Relaxed structures: Cmcm TiSi2(010) on R-3m Tl2O(0001)

5 cells of TiSi2(010) on 6 of Tl2O(0001), with [100] along [1-210]; the film is strained by +2.4% and −0.3% in the plane and −0.3% along its normal. The learned potential PET-MAD placed the film on the substrate, for up to three pairs of terminations. DFT then relaxed up to 6 Å on each side of the interface, with the rest of the substrate held and the rest of the film rigid, and the same atoms of each slab alone.

The interface (24 O, 40 Si, 20 Ti and 48 Tl atoms), relaxed in r2SCAN+rVV10:
132
Lattice="3.5125 0 0 0 18.2514 0 0 0 50.4" pbc="T T F"
Tl 1.756 1.011 7.237
Tl 0 4.053 7.237
Tl 1.756 7.095 7.237
Tl 0 10.136 7.237
Tl 1.756 13.178 7.237
Tl 0 16.22 7.237
O 1.75 3.038 8.744
O 3.507 6.079 8.744
O 1.75 9.121 8.744
O 3.507 12.163 8.744
O 1.75 15.205 8.744
O 3.507 18.247 8.744
Tl 0 2.027 10.259
Tl 1.756 5.069 10.259
Tl 0 8.111 10.259
Tl 1.756 11.153 10.259
Tl 0 14.195 10.259
Tl 1.756 17.237 10.259
Tl 0 0 13.6
Tl 1.756 3.042 13.6
Tl 0 6.084 13.6
Tl 1.756 9.126 13.6
Tl 0 12.168 13.6
Tl 1.756 15.21 13.6
O 0 2.028 15.116
O 1.756 5.07 15.116
O 0 8.112 15.116
O 1.756 11.154 15.116
O 0 14.196 15.116
O 1.756 17.238 15.116
Tl 1.756 1.014 16.625
Tl 0 4.056 16.625
Tl 1.756 7.098 16.625
Tl 0 10.14 16.625
Tl 1.756 13.182 16.625
Tl 0 16.224 16.625
Tl 0 0 19.973
Tl 1.756 3.042 19.973
Tl 0 6.084 19.973
Tl 1.756 9.126 19.973
Tl 0 12.168 19.973
Tl 1.756 15.21 19.973
O 0 2.028 21.483
O 1.756 5.07 21.483
O 0 8.112 21.483
O 1.756 11.154 21.483
O 0 14.196 21.483
O 1.756 17.238 21.483
Tl 1.756 1.014 22.998
Tl 0 4.056 22.998
Tl 1.756 7.098 22.998
Tl 0 10.14 22.998
Tl 1.756 13.182 22.998
Tl 0 16.224 22.998
Tl 3.476 2.069 26.249
Tl 1.766 5.016 26.204
Tl 0.028 8.029 26.218
Tl 1.832 11.074 26.336
Tl 1.944 17.282 26.298
Tl 3.351 14.177 26.36
O 1.666 6.923 27.686
O 1.529 1.127 27.849
O 0.154 4.083 27.834
O 0.33 9.878 27.833
O 1.308 13.028 27.844
O 0.437 16.255 27.833
Tl 3.424 5.996 29.223
Tl 1.795 2.985 29.275
Tl 1.906 8.909 29.284
Tl 1.669 15.051 29.344
Tl 0.104 18.172 29.293
Tl 0.089 11.919 29.383
Ti 2.679 7.325 31.726
Ti 2.683 0.003 31.925
Ti 2.655 3.668 31.875
Ti 2.673 10.975 31.853
Ti 2.655 14.629 31.911
Si 0.928 5.492 32.238
Si 0.907 1.834 32.284
Si 0.896 9.15 32.261
Si 0.918 12.806 32.305
Si 0.911 16.444 32.266
Si 0.912 7.315 33.818
Si 0.923 0.011 33.909
Si 0.903 3.674 33.88
Si 0.914 10.963 33.875
Si 0.904 14.626 33.907
Ti 2.671 1.844 34.529
Ti 2.665 5.494 34.511
Ti 2.67 9.136 34.513
Ti 2.666 12.793 34.533
Ti 2.67 16.444 34.543
Si 2.669 0.016 36.484
Si 0.913 1.844 36.525
Si 2.668 3.664 36.477
Si 0.91 5.494 36.514
Si 2.668 7.316 36.465
Si 0.912 9.138 36.514
Si 2.668 10.968 36.476
Si 0.911 12.788 36.525
Si 2.669 14.618 36.484
Si 0.913 16.441 36.531
Ti 0.912 0.015 38.466
Ti 0.912 3.666 38.466
Ti 0.912 7.316 38.466
Ti 0.912 10.966 38.466
Ti 0.912 14.617 38.466
Si 2.668 1.84 39.082
Si 2.668 5.491 39.082
Si 2.668 9.141 39.082
Si 2.668 12.791 39.082
Si 2.668 16.442 39.082
Si 2.666 0.017 40.671
Si 2.666 3.667 40.671
Si 2.666 7.317 40.671
Si 2.666 10.968 40.671
Si 2.666 14.618 40.671
Ti 0.91 1.841 41.171
Ti 0.91 5.492 41.171
Ti 0.91 9.142 41.171
Ti 0.91 12.792 41.171
Ti 0.91 16.442 41.171
Si 0.911 0.023 43.173
Si 2.664 1.842 43.195
Si 0.911 3.674 43.173
Si 2.664 5.492 43.195
Si 0.911 7.324 43.173
Si 2.664 9.143 43.195
Si 0.911 10.974 43.173
Si 2.664 12.793 43.195
Si 0.911 14.624 43.173
Si 2.664 16.443 43.195

The strained slab of Cmcm TiSi2(010) alone (40 Si and 20 Ti atoms), relaxed in r2SCAN+rVV10:
60
Lattice="3.5125 0 0 0 18.2514 0 0 0 25.6" pbc="T T F"
Ti 2.672 0.009 7.139
Ti 2.672 3.659 7.139
Ti 2.672 7.31 7.139
Ti 2.672 10.96 7.139
Ti 2.672 14.61 7.139
Si 0.916 1.834 7.317
Si 0.916 5.485 7.317
Si 0.916 9.135 7.317
Si 0.916 12.785 7.317
Si 0.916 16.436 7.317
Si 0.916 0.009 9.051
Si 0.916 3.66 9.051
Si 0.916 7.31 9.051
Si 0.916 10.96 9.051
Si 0.916 14.611 9.051
Ti 2.672 1.835 9.727
Ti 2.672 5.485 9.727
Ti 2.672 9.135 9.727
Ti 2.672 12.785 9.727
Ti 2.672 16.436 9.727
Si 2.672 0.009 11.681
Si 0.916 1.835 11.724
Si 2.672 3.66 11.681
Si 0.916 5.485 11.724
Si 2.672 7.31 11.681
Si 0.916 9.135 11.724
Si 2.672 10.96 11.681
Si 0.916 12.785 11.724
Si 2.672 14.611 11.681
Si 0.916 16.436 11.724
Ti 0.916 0.009 13.674
Ti 0.916 3.66 13.674
Ti 0.916 7.31 13.674
Ti 0.916 10.96 13.674
Ti 0.916 14.611 13.674
Si 2.672 1.834 14.29
Si 2.672 5.484 14.29
Si 2.672 9.135 14.29
Si 2.672 12.785 14.29
Si 2.672 16.435 14.29
Si 2.67 0.011 15.879
Si 2.67 3.661 15.879
Si 2.67 7.311 15.879
Si 2.67 10.961 15.879
Si 2.67 14.612 15.879
Ti 0.914 1.835 16.379
Ti 0.914 5.486 16.379
Ti 0.914 9.136 16.379
Ti 0.914 12.786 16.379
Ti 0.914 16.436 16.379
Si 0.915 0.017 18.381
Si 2.668 1.836 18.403
Si 0.915 3.667 18.381
Si 2.668 5.486 18.403
Si 0.915 7.318 18.381
Si 2.668 9.137 18.403
Si 0.915 10.968 18.381
Si 2.668 12.787 18.403
Si 0.915 14.618 18.381
Si 2.668 16.437 18.403

The interface (24 O, 40 Si, 20 Ti and 48 Tl atoms), relaxed in r2SCAN+rVV10:
132
Lattice="3.5125 0 0 0 18.2514 0 0 0 50.4" pbc="T T F"
Tl 1.757 1.016 7.156
Tl 0.001 4.058 7.156
Tl 1.757 7.1 7.156
Tl 0.001 10.142 7.156
Tl 1.757 13.184 7.156
Tl 0.001 16.226 7.156
O 3.508 0.001 8.662
O 1.752 3.043 8.662
O 3.508 6.085 8.662
O 1.752 9.127 8.662
O 3.508 12.168 8.662
O 1.752 15.21 8.662
Tl 0.001 2.033 10.179
Tl 1.757 5.074 10.179
Tl 0.001 8.116 10.179
Tl 1.757 11.158 10.179
Tl 0.001 14.2 10.179
Tl 1.757 17.242 10.179
Tl 1.756 1.014 13.611
Tl 0 4.056 13.611
Tl 1.756 7.098 13.611
Tl 0 10.14 13.611
Tl 1.756 13.182 13.611
Tl 0 16.224 13.611
O 0 0 15.121
O 1.756 3.042 15.121
O 0 6.084 15.121
O 1.756 9.126 15.121
O 0 12.168 15.121
O 1.756 15.21 15.121
Tl 0 2.028 16.636
Tl 1.756 5.07 16.636
Tl 0 8.112 16.636
Tl 1.756 11.154 16.636
Tl 0 14.196 16.636
Tl 1.756 17.238 16.636
Tl 0 0 19.973
Tl 1.756 3.042 19.973
Tl 0 6.084 19.973
Tl 1.756 9.126 19.973
Tl 0 12.168 19.973
Tl 1.756 15.21 19.973
O 0 2.028 21.487
O 1.756 5.07 21.487
O 0 8.112 21.487
O 1.756 11.154 21.487
O 0 14.196 21.487
O 1.756 17.238 21.487
Tl 1.756 1.014 22.997
Tl 0 4.056 22.997
Tl 1.756 7.098 22.997
Tl 0 10.14 22.997
Tl 1.756 13.182 22.997
Tl 0 16.224 22.997
Tl 0.067 0.038 26.312
Tl 1.796 2.986 26.255
Tl 0.038 6.017 26.288
Tl 1.634 15.262 26.35
Tl 1.7 9.059 26.412
Tl 0.222 12.16 26.424
O 1.904 4.902 27.724
O 3.408 2.044 27.872
O 3.194 7.886 27.907
O 2.248 11.046 27.907
O 3.161 14.267 27.892
O 1.999 17.362 27.917
Tl 1.752 0.977 29.34
Tl 0.162 3.97 29.278
Tl 1.714 6.873 29.372
Tl 1.909 13.06 29.406
Tl 3.479 16.171 29.354
Tl 3.452 9.913 29.452
Ti 0.884 5.429 31.783
Ti 0.91 1.777 31.93
Ti 0.889 9.086 31.944
Ti 0.911 12.736 31.984
Ti 0.881 16.36 31.99
Si 2.634 3.6 32.307
Si 2.666 7.26 32.333
Si 2.653 14.551 32.336
Si 2.648 10.915 32.378
Si 2.66 18.193 32.356
Si 2.661 1.785 33.943
Si 2.651 5.424 33.884
Si 2.648 9.073 33.956
Si 2.662 12.737 33.98
Si 2.642 16.372 33.978
Ti 0.899 3.605 34.58
Ti 0.894 7.248 34.584
Ti 0.899 10.903 34.605
Ti 0.896 14.554 34.613
Ti 0.893 18.206 34.598
Si 0.897 1.776 36.546
Si 0.896 5.427 36.535
Si 0.896 9.079 36.549
Si 2.654 3.605 36.584
Si 2.652 7.249 36.585
Si 2.654 10.9 36.597
Si 0.896 12.729 36.555
Si 2.652 14.553 36.602
Si 0.896 16.379 36.554
Si 2.652 18.207 36.594
Ti 2.653 1.777 38.536
Ti 2.653 5.427 38.536
Ti 2.653 9.078 38.536
Ti 2.653 12.728 38.536
Ti 2.653 16.378 38.536
Si 0.896 3.602 39.152
Si 0.896 7.252 39.152
Si 0.896 10.903 39.152
Si 0.896 14.553 39.152
Si 0.896 18.203 39.152
Si 0.894 1.778 40.742
Si 0.894 5.429 40.742
Si 0.894 9.079 40.742
Si 0.894 12.729 40.742
Si 0.894 16.38 40.742
Ti 2.651 3.603 41.242
Ti 2.651 7.253 41.242
Ti 2.651 10.904 41.242
Ti 2.651 14.554 41.242
Ti 2.651 18.204 41.242
Si 2.651 1.785 43.243
Si 2.651 5.435 43.243
Si 2.651 9.085 43.243
Si 2.651 12.736 43.243
Si 2.651 16.386 43.243
Si 0.892 3.604 43.265
Si 0.892 7.254 43.265
Si 0.892 10.904 43.265
Si 0.892 14.555 43.265
Si 0.892 18.205 43.265

The interface (24 O, 40 Si, 20 Ti and 48 Tl atoms), relaxed in r2SCAN+rVV10:
132
Lattice="3.5125 0 0 0 18.2514 0 0 0 50.4" pbc="T T F"
Tl 1.756 1.011 6.998
Tl 0 4.053 6.998
Tl 1.756 7.095 6.998
Tl 0 10.136 6.998
Tl 1.756 13.178 6.998
Tl 0 16.22 6.998
O 1.75 3.038 8.506
O 3.507 6.079 8.506
O 1.75 9.121 8.506
O 3.507 12.163 8.506
O 1.75 15.205 8.506
O 3.507 18.247 8.506
Tl 0 2.027 10.021
Tl 1.756 5.069 10.021
Tl 0 8.111 10.021
Tl 1.756 11.153 10.021
Tl 0 14.195 10.021
Tl 1.756 17.237 10.021
Tl 0 0 13.362
Tl 1.756 3.042 13.362
Tl 0 6.084 13.362
Tl 1.756 9.126 13.362
Tl 0 12.168 13.362
Tl 1.756 15.21 13.362
O 0 2.028 14.877
O 1.756 5.07 14.877
O 0 8.112 14.877
O 1.756 11.154 14.877
O 0 14.196 14.877
O 1.756 17.238 14.877
Tl 1.756 1.014 16.386
Tl 0 4.056 16.386
Tl 1.756 7.098 16.386
Tl 0 10.14 16.386
Tl 1.756 13.182 16.386
Tl 0 16.224 16.386
Tl 0 0 19.735
Tl 1.756 3.042 19.735
Tl 0 6.084 19.735
Tl 1.756 9.126 19.735
Tl 0 12.168 19.735
Tl 1.756 15.21 19.735
O 0 2.028 21.244
O 1.756 5.07 21.244
O 0 8.112 21.244
O 1.756 11.154 21.244
O 0 14.196 21.244
O 1.756 17.238 21.244
Tl 1.756 1.014 22.759
Tl 0 4.056 22.759
Tl 1.756 7.098 22.759
Tl 0 10.14 22.759
Tl 1.756 13.182 22.759
Tl 0 16.224 22.759
Tl 1.775 17.207 25.86
Tl 0.066 2.075 25.953
Tl 3.463 14.147 26.025
Tl 1.72 5.124 26.203
Tl 1.725 11.131 26.243
Tl 3.465 8.131 26.359
O 1.878 0.939 27.376
O 3.502 16.202 27.397
O 0.069 4.029 27.664
O 1.567 13.168 27.66
O 0.212 10.175 27.931
O 1.454 7.089 27.968
Tl 0.078 18.198 28.849
Tl 1.799 2.853 29.033
Tl 1.753 15.3 28.974
Tl 3.371 12.306 29.191
Tl 3.31 5.907 29.269
Tl 1.864 9.13 29.326
Si 0.812 0.011 31.669
Si 0.827 3.671 31.81
Si 0.825 14.604 31.766
Si 0.831 7.318 31.905
Si 0.834 10.952 31.87
Ti 2.565 1.858 32.235
Ti 2.617 5.501 32.229
Ti 2.551 9.134 32.242
Ti 2.619 12.767 32.218
Ti 2.566 16.419 32.236
Si 2.576 0.009 34.171
Si 0.82 1.829 34.211
Si 2.584 3.659 34.195
Si 0.831 5.48 34.219
Si 2.581 7.31 34.201
Si 0.821 9.136 34.228
Si 2.581 10.962 34.195
Si 0.832 12.79 34.209
Si 2.582 14.609 34.186
Si 0.82 16.438 34.208
Ti 0.823 0.009 36.198
Ti 0.824 3.661 36.202
Ti 0.824 7.309 36.206
Ti 0.824 10.96 36.203
Ti 0.824 14.607 36.199
Si 2.58 1.834 36.8
Si 2.58 5.484 36.8
Si 2.58 9.134 36.8
Si 2.58 12.784 36.8
Si 2.58 16.435 36.8
Si 2.58 0.008 38.349
Si 2.58 3.659 38.349
Si 2.58 7.309 38.349
Si 2.58 10.959 38.349
Si 2.58 14.61 38.349
Ti 0.825 1.834 38.926
Ti 0.825 5.484 38.926
Ti 0.825 9.135 38.926
Ti 0.825 12.785 38.926
Ti 0.825 16.435 38.926
Si 0.821 0.012 40.911
Si 0.821 3.662 40.911
Si 0.821 7.313 40.911
Si 0.821 10.963 40.911
Si 0.821 14.613 40.911
Si 2.582 1.838 40.951
Si 2.582 5.489 40.951
Si 2.582 9.139 40.951
Si 2.582 12.789 40.951
Si 2.582 16.439 40.951
Ti 2.575 0.008 42.893
Ti 2.575 3.659 42.893
Ti 2.575 7.309 42.893
Ti 2.575 10.959 42.893
Ti 2.575 14.609 42.893
Si 0.82 1.832 43.451
Si 0.82 5.482 43.451
Si 0.82 9.133 43.451
Si 0.82 12.783 43.451
Si 0.82 16.433 43.451

The strained slab of Cmcm TiSi2(010) alone (40 Si and 20 Ti atoms), relaxed in r2SCAN+rVV10:
60
Lattice="3.5125 0 0 0 18.2514 0 0 0 25.6" pbc="T T F"
Si 0.818 0.006 7.021
Si 0.818 3.656 7.021
Si 0.818 7.307 7.021
Si 0.818 10.957 7.021
Si 0.818 14.607 7.021
Ti 2.575 1.831 7.472
Ti 2.575 5.482 7.472
Ti 2.575 9.132 7.472
Ti 2.575 12.782 7.472
Ti 2.575 16.433 7.472
Si 2.574 0.006 9.425
Si 0.818 1.831 9.445
Si 2.574 3.657 9.425
Si 0.818 5.482 9.445
Si 2.574 7.307 9.425
Si 0.818 9.132 9.445
Si 2.574 10.957 9.425
Si 0.818 12.782 9.445
Si 2.574 14.607 9.425
Si 0.818 16.433 9.445
Ti 0.818 0.006 11.423
Ti 0.818 3.656 11.423
Ti 0.818 7.307 11.423
Ti 0.818 10.957 11.423
Ti 0.818 14.607 11.423
Si 2.574 1.831 12.028
Si 2.574 5.481 12.028
Si 2.574 9.132 12.028
Si 2.574 12.782 12.028
Si 2.574 16.432 12.028
Si 2.574 0.006 13.577
Si 2.574 3.656 13.577
Si 2.574 7.307 13.577
Si 2.574 10.957 13.577
Si 2.574 14.607 13.577
Ti 0.819 1.832 14.154
Ti 0.819 5.482 14.154
Ti 0.819 9.132 14.154
Ti 0.819 12.783 14.154
Ti 0.819 16.433 14.154
Si 0.816 0.01 16.139
Si 0.816 3.66 16.139
Si 0.816 7.31 16.139
Si 0.816 10.961 16.139
Si 0.816 14.611 16.139
Si 2.576 1.836 16.179
Si 2.576 5.486 16.179
Si 2.576 9.136 16.179
Si 2.576 12.787 16.179
Si 2.576 16.437 16.179
Ti 2.57 0.006 18.122
Ti 2.57 3.656 18.122
Ti 2.57 7.306 18.122
Ti 2.57 10.957 18.122
Ti 2.57 14.607 18.122
Si 0.814 1.829 18.68
Si 0.814 5.48 18.68
Si 0.814 9.13 18.68
Si 0.814 12.78 18.68
Si 0.814 16.431 18.68
